Relaxed crystal structures

LiMg4Ru2H13 (P63/mmc), relaxed in r2SCAN+rVV10:
{"group": "P6_3/mmc", "cell": {"a": 4.658, "c": 18.211}, "sites": [["Li", "2c", "1/3", "2/3", 0.25], ["Mg", "4e", 0, 0, 0.149], ["Mg", "4f", "1/3", "2/3", 0.5526], ["Ru", "4f", "1/3", "2/3", 0.1045], ["H", "2b", 0, 0, 0.25], ["H", "12k", 0.1648, 0.3296, 0.0513], ["H", "12k", 0.5002, 1.0004, 0.6599]]}

Li4RuH6 (R-3c), relaxed in r2SCAN+rVV10:
{"group": "R-3c", "cell": {"a": 8.063, "c": 9.825}, "sites": [["Ru", "6b", 0, 0, 0], ["Li", "6a", 0, 0, 0.25], ["Li", "18e", 0.379, 0, 0.25], ["H", "36f", 0.1894, 0.0407, 0.1008]]}

Li4FeH6 (R-3c), relaxed in r2SCAN+rVV10:
{"group": "R-3c", "cell": {"a": 7.805, "c": 9.467}, "sites": [["Fe", "6b", 0, 0, 0], ["Li", "6a", 0, 0, 0.25], ["Li", "18e", 0.3822, 0, 0.25], ["H", "36f", 0.1826, 0.0364, 0.0977]]}

Na3LiFeH6 (R-3c), relaxed in r2SCAN+rVV10:
{"group": "R-3c", "cell": {"a": 8.764, "c": 9.784}, "sites": [["Fe", "6b", 0, 0, 0], ["Li", "6a", 0, 0, 0.25], ["Na", "18e", 0.3643, 0, 0.25], ["H", "36f", 0.1594, 0.0221, 0.099]]}

K3LiFeH6 (R-3c), relaxed in r2SCAN+rVV10:
{"group": "R-3c", "cell": {"a": 9.912, "c": 10.16}, "sites": [["Fe", "6b", 0, 0, 0], ["Li", "6a", 0, 0, 0.25], ["K", "18e", 0.3586, 0, 0.25], ["H", "36f", 0.1393, 0.0131, 0.0978]]}

K2LiAlH6 (Fm-3m), relaxed in r2SCAN+rVV10:
{"group": "Fm-3m", "cell": {"a": 7.736}, "sites": [["Al", "4a", 0, 0, 0], ["Li", "4b", 0.5, 0.5, 0.5], ["K", "8c", 0.25, 0.25, 0.25], ["H", "24e", 0.2291, 0, 0]]}

K2LiCoH6 (Fm-3m), relaxed in r2SCAN+rVV10:
{"group": "Fm-3m", "cell": {"a": 7.594}, "sites": [["Co", "4a", 0, 0, 0], ["Li", "4b", 0.5, 0.5, 0.5], ["K", "8c", 0.25, 0.25, 0.25], ["H", "24e", 0.2082, 0, 0]]}

Cs2LiCoH6 (P-3m1), relaxed in r2SCAN+rVV10:
{"group": "P-3m1", "cell": {"a": 6.066, "c": 4.698}, "sites": [["Cs", "2d", "1/3", "2/3", 0.2324], ["Li", "1a", 0, 0, 0], ["Co", "1b", 0, 0, 0.5], ["H", "6i", 0.1217, 0.8783, 0.6902]]}

K2LiCoH6 (P-3m1), relaxed in r2SCAN+rVV10:
{"group": "P-3m1", "cell": {"a": 5.529, "c": 4.661}, "sites": [["K", "2d", "1/3", "2/3", 0.2691], ["Li", "1a", 0, 0, 0], ["Co", "1b", 0, 0, 0.5], ["H", "6i", 0.1331, 0.8669, 0.6921]]}

LiMg2RuH7 (P63/mmc), relaxed in r2SCAN+rVV10:
{"group": "P6_3/mmc", "cell": {"a": 4.661, "c": 10.578}, "sites": [["Ru", "2a", 0, 0, 0], ["Li", "2b", 0, 0, 0.25], ["Mg", "4f", "1/3", "2/3", 0.0756], ["H", "2c", "1/3", "2/3", 0.25], ["H", "12k", 0.8338, 0.6676, 0.0956]]}

K2LiCoH6 (Pnnm), relaxed in r2SCAN+rVV10:
{"group": "Pnnm", "cell": {"a": 4.655, "b": 9.494, "c": 5.538}, "sites": [["Co", "2a", 0, 0, 0], ["Li", "2d", 0, 0.5, 0.5], ["K", "4g", 0.7377, 0.3332, 0], ["H", "4g", 0.1898, 0.1351, 0], ["H", "8h", 0.1932, 0.9337, 0.1993]]}

K2LiCoH6 (R-3m), relaxed in r2SCAN+rVV10:
{"group": "R-3m", "cell": {"a": 5.449, "c": 26.019}, "sites": [["Co", "3a", 0, 0, 0], ["Co", "3b", 0, 0, 0.5], ["Li", "6c", 0, 0, 0.4075], ["K", "6c", 0, 0, 0.2841], ["K", "6c", 0, 0, 0.1278], ["H", "18h", 0.1376, 0.8624, 0.0343], ["H", "18h", 0.4667, 0.5333, 0.1317]]}
